Relaxed structures: PdCoO2 on InAs(001)

The contact is strained to fit the semiconductor's face, in one or more orientations, and the learned potential PET-MAD chose the terminations. DFT then relaxed each cell, with the semiconductor's middle held.

A periodic cell with two interfaces (As48Co51In54O106Pd34), relaxed in r2SCAN:
293
Lattice="4.319 8.6379 0 -8.6379 8.6379 0 0.7629 3.6398 42.1099" pbc="T T T"
In -2.16 6.478 0.763
In 2.159 6.478 0.763
In -6.478 10.797 0.763
In -2.159 10.797 0.763
In 2.159 10.797 0.763
In -2.159 15.116 0.763
As -2.159 4.319 2.291
As -6.478 8.638 2.291
As -2.159 8.638 2.291
As 2.159 8.638 2.291
As -6.478 12.957 2.291
As -2.159 12.957 2.291
In 0 4.319 3.817
In -4.319 8.638 3.817
In 0 8.638 3.817
In -4.319 12.957 3.817
In 0 12.957 3.817
In -4.319 17.276 3.817
As 0 2.159 5.344
As -4.319 6.478 5.344
As 0 6.478 5.344
As -4.319 10.797 5.344
As 0 10.797 5.344
As -4.319 15.116 5.344
In 2.162 6.552 6.835
In -6.477 10.813 6.839
In -2.159 6.473 6.901
In -2.16 10.791 6.885
In 2.152 10.842 6.887
In -2.155 15.082 6.861
As -6.411 8.631 8.33
As -6.61 13.013 8.282
As -2.129 8.64 8.438
As 2.169 8.671 8.394
As -2.135 12.943 8.431
As -2.217 4.333 8.467
In -4.435 12.826 9.682
In -4.238 17.486 9.807
In -4.308 8.436 9.929
In -0.024 4.35 9.963
In 0.028 8.564 9.979
In -0.042 12.797 10.079
As -4.428 10.756 11.261
O -4.669 14.031 11.364
As 0.36 2.262 11.527
As -4.365 6.362 11.567
As -0.046 6.445 11.58
As 0.432 10.627 11.56
O -2.751 11.027 11.691
As -4.356 15.726 11.75
In -2.255 5.979 13.142
In -6.083 11.623 13.13
In 2.04 7.024 13.174
In -1.567 10.419 13.242
In 2.625 10.588 13.154
In -2.087 15.697 13.176
O -1.237 4.757 14.735
O 2.369 8.78 14.655
O -0.211 2.159 14.807
O 1.657 4.171 14.757
O 0.651 6.761 14.817
O -2.183 7.26 14.81
O -5.036 7.75 14.791
O -0.453 9.319 14.809
O -3.122 9.809 14.759
O -6.022 10.32 14.801
O 1.42 11.312 14.826
O -1.42 11.821 14.806
O -4.278 12.314 14.796
O 0.431 13.877 14.782
O -2.433 14.389 14.806
O -5.301 14.886 14.778
O -3.406 16.884 14.806
Co 0.085 3.726 15.777
Co 1.88 5.75 15.842
Co -0.91 6.276 15.829
Co -3.718 6.78 15.818
Co 0.853 8.321 15.815
Co -1.935 8.821 15.845
Co -4.726 9.325 15.777
Co -7.533 9.816 15.803
Co -0.152 10.853 15.846
Co -2.962 11.361 15.812
Co 1.631 12.887 15.825
Co -1.151 13.396 15.794
Co -3.99 13.882 15.775
Co -4.97 16.43 15.789
Co 2.639 10.325 15.899
Co -5.745 11.851 15.877
Co -2.193 15.925 15.896
O -1.411 3.255 16.811
O 0.345 5.264 16.791
O -2.437 5.809 16.805
O 2.125 7.331 16.783
O -0.645 7.822 16.813
O -3.484 8.344 16.791
O -6.239 8.871 16.8
O 3.923 9.319 16.808
O 1.099 9.855 16.829
O -1.681 10.379 16.812
O -4.467 10.855 16.802
O -7.319 11.382 16.797
O 0.104 12.411 16.806
O -2.704 12.926 16.772
O -5.483 13.413 16.81
O -0.902 14.921 16.814
O -3.751 15.436 16.801
Pd 0.347 5.269 18.803
Pd -2.44 5.79 18.812
Pd 2.123 7.312 18.8
Pd -0.658 7.815 18.816
Pd -3.47 8.329 18.803
Pd -6.249 8.842 18.806
Pd 3.914 9.326 18.814
Pd 1.106 9.849 18.826
Pd -1.681 10.36 18.814
Pd -4.47 10.859 18.806
Pd -7.294 11.374 18.804
Pd 2.896 11.878 18.817
Pd 0.098 12.393 18.813
Pd -2.701 12.906 18.791
Pd -5.491 13.402 18.809
Pd -0.91 14.92 18.814
Pd -3.729 15.437 18.805
O 0.347 5.267 20.807
O -2.445 5.774 20.814
O 2.126 7.3 20.805
O -0.668 7.808 20.815
O -3.459 8.314 20.809
O -6.255 8.82 20.807
O 3.905 9.331 20.812
O 1.112 9.841 20.821
O -1.682 10.348 20.814
O -4.477 10.854 20.807
O -7.273 11.361 20.807
O 2.888 11.871 20.816
O 0.098 12.379 20.816
O -2.696 12.887 20.801
O -5.495 13.395 20.806
O -0.917 14.919 20.813
O -3.713 15.428 20.805
Co -1.176 4.788 21.803
Co 0.602 6.82 21.798
Co -2.193 7.328 21.802
Co -4.987 7.836 21.799
Co 2.38 8.852 21.802
Co -0.414 9.361 21.804
Co -3.21 9.869 21.798
Co -6.004 10.376 21.795
Co 4.159 10.884 21.8
Co 1.365 11.394 21.808
Co -1.431 11.903 21.8
Co -4.225 12.41 21.791
Co -7.021 12.917 21.794
Co 0.349 13.933 21.805
Co -2.446 14.441 21.794
Co -5.241 14.95 21.792
Co -3.463 16.981 21.796
O 0.093 3.802 22.789
O 1.871 5.832 22.78
O -0.923 6.342 22.79
O -3.72 6.85 22.792
O 0.854 8.373 22.793
O -1.941 8.884 22.789
O -4.737 9.391 22.789
O 2.634 10.405 22.792
O -0.164 10.915 22.794
O -2.958 11.425 22.783
O -5.751 11.932 22.779
O 1.618 12.949 22.799
O -1.18 13.457 22.793
O -3.974 13.964 22.776
O -2.195 15.996 22.781
O -4.988 16.502 22.787
O -3.21 18.535 22.785
Pd 0.099 3.787 24.794
Pd 1.861 5.835 24.777
Pd -0.934 6.328 24.791
Pd -3.718 6.845 24.794
Pd 0.852 8.362 24.798
Pd -1.944 8.869 24.789
Pd -4.717 9.378 24.796
Pd 2.625 10.403 24.793
Pd -0.169 10.907 24.793
Pd -2.963 11.418 24.782
Pd -5.754 11.911 24.777
Pd 1.608 12.936 24.807
Pd -1.168 13.441 24.8
Pd -3.959 13.951 24.774
Pd -2.196 15.987 24.779
Pd -4.994 16.487 24.792
Pd -3.212 18.529 24.785
O 0.104 3.773 26.806
O 1.85 5.842 26.777
O -0.947 6.316 26.798
O -3.715 6.847 26.806
O 0.846 8.35 26.812
O -1.949 8.851 26.798
O -4.696 9.366 26.812
O 2.618 10.397 26.794
O -0.169 10.904 26.802
O -2.97 11.409 26.791
O -5.76 11.882 26.78
O 1.595 12.922 26.827
O -1.157 13.416 26.82
O -3.938 13.943 26.77
O -2.196 15.973 26.777
O -5.003 16.464 26.803
O -3.211 18.53 26.79
Co -1.695 10.416 27.72
Co -5.491 13.468 27.68
Co -0.925 14.996 27.746
Co 0.341 5.34 27.766
Co -2.464 5.842 27.789
Co 2.108 7.366 27.809
Co -0.687 7.867 27.787
Co -3.454 8.373 27.816
Co 3.912 9.386 27.76
Co 1.108 9.911 27.781
Co -4.485 10.94 27.78
Co -7.278 11.431 27.806
Co 2.883 11.934 27.787
Co 0.088 12.428 27.836
Co -2.71 12.947 27.79
Co -3.708 15.51 27.787
Co -1.959 17.523 27.75
O -1.176 4.888 28.799
O 0.523 6.86 28.841
O -2.16 7.351 28.843
O 2.377 8.962 28.801
O -0.447 9.448 28.801
O -5.996 10.421 28.787
O 4.123 10.928 28.81
O -1.448 11.931 28.838
O -4.261 12.518 28.761
O -6.995 13.024 28.797
O -2.42 14.493 28.815
O -5.234 14.996 28.758
O -0.675 16.571 28.824
O -3.464 17.057 28.755
O 1.407 11.404 28.856
O 0.282 14.011 28.863
O -3.244 9.921 28.973
In -0.924 6.249 30.437
In -5.044 9.514 30.413
In 2.795 10.37 30.422
In -5.632 13.718 30.366
In -1.509 10.291 30.451
In -1.13 14.286 30.494
O 2.132 6.6 31.499
As -5.084 11.754 31.921
As 2.939 12.533 31.989
As 2.728 8.149 32.127
As -1.391 8.168 32.143
As -1.306 12.266 32.161
As -1.352 16.349 32.161
O -6.689 11.341 32.497
In 0.887 12.333 33.637
In -3.63 16.61 33.571
In 0.542 3.589 33.744
In -3.532 7.899 33.697
In 0.703 8.092 33.794
In -3.373 12.277 33.839
As 0.771 5.818 35.19
As -3.541 10.061 35.249
As 0.776 14.422 35.248
As -3.554 14.49 35.22
As -3.587 18.699 35.242
As 0.763 10.243 35.275
In -1.397 5.799 36.766
In -5.715 10.118 36.766
In -1.397 10.118 36.766
In 2.922 10.118 36.766
In -5.715 14.437 36.766
In -1.397 14.437 36.766
As -1.397 7.959 38.292
As 2.922 7.959 38.292
As -5.715 12.278 38.292
As -1.397 12.278 38.292
As 2.922 12.278 38.292
As -1.397 16.597 38.292
In 0.763 3.64 39.819
In -3.556 7.959 39.819
In 0.763 7.959 39.819
In -3.556 12.278 39.819
In 0.763 12.278 39.819
In -3.556 16.597 39.819
As 0.763 5.799 41.346
As -3.556 10.118 41.346
As 0.763 10.118 41.346
As -3.556 14.437 41.346
As 0.763 14.437 41.346
As -3.556 18.756 41.346

A periodic cell with two interfaces (As48Co45In54O91Pd30), relaxed in r2SCAN:
268
Lattice="-8.6379 0 0 -4.319 -12.9569 0 -3.3717 -0.8366 41.3926" pbc="T T T"
In -10.797 -10.797 0.764
In -6.478 -10.797 0.764
In -10.797 -6.478 0.764
In -6.478 -6.478 0.764
In -6.478 -2.159 0.764
In -2.159 -2.159 0.764
As -10.797 -12.957 2.291
As -6.478 -12.957 2.291
As -10.797 -8.638 2.291
As -6.478 -8.638 2.291
As -6.478 -4.319 2.291
As -2.159 -4.319 2.291
In -12.957 -12.957 3.818
In -8.638 -12.957 3.818
In -8.638 -8.638 3.818
In -4.319 -8.638 3.818
In -8.638 -4.319 3.818
In -4.319 -4.319 3.818
As -8.638 -10.797 5.344
As -4.319 -10.797 5.344
As -8.638 -6.478 5.344
As -4.319 -6.478 5.344
As -8.638 -2.16 5.344
As -4.319 -2.16 5.344
In -10.797 -10.798 6.893
In -6.478 -10.779 6.854
In -10.798 -6.517 6.888
In -6.478 -6.429 6.881
In -6.478 -2.165 6.894
In -2.16 -2.191 6.855
As -6.479 -12.964 8.3
As -10.798 -12.96 8.396
As -6.477 -8.611 8.358
As -2.162 -4.343 8.385
As -10.797 -8.652 8.456
As -6.48 -4.308 8.464
In -13.01 -12.974 9.863
In -8.587 -12.973 9.863
In -8.584 -8.634 9.944
In -4.372 -8.635 9.945
In -8.685 -4.309 9.971
In -4.276 -4.309 9.971
As -13.023 -10.831 11.408
As -8.576 -10.83 11.408
As -8.636 -6.486 11.507
As -4.324 -6.486 11.507
As -8.65 -2.124 11.453
As -4.311 -2.123 11.453
In -10.799 -11.481 12.711
In -6.481 -1.339 12.839
In -6.481 -11.083 13.034
In -10.799 -6.763 13.048
In -2.162 -1.97 13.002
In -6.48 -6.255 13.068
O -6.482 -12.958 14.498
O -10.801 -10.464 14.627
O -7.851 -10.432 14.649
O -5.113 -10.432 14.65
O -6.482 -7.756 14.633
O -10.801 -5.288 14.648
O -7.846 -5.264 14.63
O -5.117 -5.264 14.629
O -6.482 -2.57 14.634
O -12.224 -13.006 14.689
O -9.378 -13.006 14.688
O -12.174 -7.781 14.658
O -9.428 -7.781 14.657
O -9.428 -2.624 14.668
O -3.535 -2.624 14.667
Co -13.666 -12.137 15.597
Co -10.801 -12.149 15.641
Co -7.935 -12.136 15.596
Co -12.239 -9.54 15.557
Co -9.362 -9.54 15.556
Co -6.482 -9.542 15.63
Co -7.933 -6.937 15.611
Co -5.03 -6.937 15.611
Co -9.353 -4.366 15.567
Co -6.482 -4.358 15.601
Co -3.61 -4.366 15.567
Co -7.932 -1.747 15.608
Co -5.031 -1.747 15.608
Co -10.801 -6.959 15.704
Co -2.163 -1.789 15.691
O -6.482 -11.255 16.517
O -12.262 -11.244 16.51
O -9.339 -11.243 16.509
O -10.801 -8.72 16.51
O -7.949 -8.658 16.501
O -5.015 -8.657 16.501
O -9.337 -6.05 16.533
O -6.482 -6.074 16.526
O -3.626 -6.051 16.534
O -10.801 -3.522 16.513
O -7.938 -3.484 16.493
O -5.025 -3.483 16.492
O -9.358 -0.877 16.53
O -6.482 -0.911 16.532
O -3.605 -0.877 16.529
Pd -12.257 -11.254 18.502
Pd -9.344 -11.251 18.5
Pd -6.482 -11.259 18.504
Pd -10.803 -8.716 18.506
Pd -7.939 -8.669 18.498
Pd -5.022 -8.666 18.5
Pd -9.339 -6.062 18.518
Pd -6.482 -6.085 18.513
Pd -3.623 -6.066 18.519
Pd -10.801 -3.516 18.508
Pd -7.933 -3.495 18.494
Pd -5.029 -3.491 18.493
Pd -9.351 -0.885 18.515
Pd -6.483 -0.919 18.515
Pd -3.611 -0.887 18.514
O -12.242 -11.273 20.497
O -9.361 -11.272 20.494
O -6.481 -11.271 20.497
O -10.803 -8.684 20.501
O -7.92 -8.679 20.496
O -5.041 -8.679 20.501
O -9.359 -6.093 20.508
O -6.48 -6.096 20.506
O -3.603 -6.096 20.509
O -10.799 -3.502 20.498
O -7.919 -3.499 20.495
O -5.043 -3.5 20.494
O -9.358 -0.91 20.505
O -6.483 -0.914 20.505
O -3.603 -0.91 20.502
Co -12.24 -12.992 21.416
Co -9.361 -12.992 21.412
Co -6.481 -12.99 21.412
Co -13.68 -10.398 21.416
Co -10.802 -10.399 21.415
Co -7.921 -10.397 21.411
Co -12.241 -7.809 21.424
Co -9.36 -7.808 21.419
Co -6.481 -7.808 21.421
Co -10.799 -5.219 21.418
Co -7.92 -5.218 21.417
Co -5.042 -5.219 21.418
Co -9.358 -2.626 21.416
Co -6.482 -2.626 21.418
Co -3.603 -2.626 21.414
O -13.68 -12.113 22.326
O -10.801 -12.116 22.324
O -7.921 -12.114 22.319
O -12.24 -9.527 22.34
O -9.361 -9.523 22.329
O -6.483 -9.525 22.337
O -10.8 -6.935 22.343
O -7.92 -6.935 22.34
O -5.041 -6.934 22.348
O -9.358 -4.341 22.328
O -6.48 -4.341 22.329
O -3.602 -4.342 22.324
O -10.8 -1.752 22.33
O -7.922 -1.753 22.345
O -5.04 -1.751 22.338
Pd -10.824 -12.16 24.308
Pd -13.684 -12.124 24.312
Pd -7.91 -12.146 24.3
Pd -12.237 -9.526 24.337
Pd -9.361 -9.494 24.318
Pd -6.495 -9.524 24.336
Pd -10.82 -6.955 24.342
Pd -7.905 -6.955 24.336
Pd -9.342 -4.35 24.314
Pd -3.598 -4.365 24.306
Pd -6.484 -4.343 24.318
Pd -10.805 -1.753 24.321
Pd -7.918 -1.753 24.348
Pd -5.038 -1.735 24.336
Pd -5.028 -6.955 24.35
O -10.834 -12.175 26.296
O -7.912 -12.16 26.285
O -13.69 -12.134 26.301
O -12.236 -9.53 26.348
O -9.363 -9.496 26.313
O -6.498 -9.529 26.346
O -7.894 -6.971 26.338
O -9.335 -4.36 26.303
O -3.592 -4.379 26.289
O -6.484 -4.343 26.31
O -10.808 -1.758 26.319
O -10.828 -6.971 26.35
O -5.016 -6.967 26.363
O -7.915 -1.758 26.366
O -5.039 -1.729 26.35
Co -9.369 -11.268 27.115
Co -12.245 -11.274 27.209
Co -6.506 -11.27 27.206
Co -5.044 -8.678 27.246
Co -9.336 -6.057 27.214
Co -6.488 -6.051 27.24
Co -10.785 -3.505 27.176
Co -5.023 -3.483 27.174
Co -9.369 -0.887 27.239
Co -10.795 -8.682 27.258
Co -7.928 -8.675 27.287
Co -12.224 -6.045 27.268
Co -7.925 -3.514 27.255
Co -6.492 -0.867 27.288
Co -3.594 -0.873 27.26
O -12.321 -12.896 28.246
O -9.36 -12.891 28.165
O -6.45 -12.927 28.211
O -13.685 -10.474 28.184
O -10.77 -10.458 28.166
O -7.988 -10.462 28.197
O -9.375 -7.752 28.191
O -6.455 -7.762 28.22
O -10.779 -5.225 28.173
O -7.903 -5.195 28.159
O -5.05 -5.137 28.195
O -6.47 -2.661 28.214
O -9.42 -2.616 28.199
O -3.522 -2.649 28.209
O -12.215 -7.65 28.46
In -13.798 -11.966 29.747
In -9.466 -11.349 29.751
In -5.667 -3.715 29.807
In -10.449 -7.096 29.859
In -10.772 -2.73 29.917
In -5.301 -7.616 29.961
O -4.516 -2.183 30.699
As -10.134 -4.965 31.344
As -14.098 -9.768 31.414
As -9.868 -9.316 31.395
As -5.155 -0.658 31.425
As -9.754 -0.899 31.522
As -5.711 -5.524 31.585
In -7.664 -9.401 32.894
In -7.46 -0.935 32.896
In -11.981 -9.554 33.001
In -12.123 -5.15 33.047
In -7.973 -5.178 32.96
In -3.194 -0.682 33.161
As -11.979 -11.731 34.481
As -12.017 -7.354 34.508
As -7.718 -7.306 34.499
As -12.018 -2.957 34.519
As -7.681 -3.033 34.482
As -7.677 -11.472 34.565
In -14.169 -11.634 36.048
In -9.85 -11.634 36.048
In -9.85 -7.315 36.048
In -5.531 -7.315 36.048
In -9.85 -2.996 36.048
In -5.531 -2.996 36.048
As -14.169 -9.475 37.575
As -9.85 -9.475 37.575
As -9.85 -5.156 37.575
As -5.531 -5.156 37.575
As -9.85 -0.837 37.575
As -5.531 -0.837 37.575
In -12.01 -9.475 39.102
In -7.691 -9.475 39.102
In -12.01 -5.156 39.102
In -7.691 -5.156 39.102
In -7.691 -0.837 39.102
In -3.372 -0.837 39.102
As -12.01 -11.634 40.629
As -7.691 -11.634 40.629
As -12.01 -7.315 40.629
As -7.691 -7.315 40.629
As -12.01 -2.996 40.629
As -7.691 -2.996 40.629
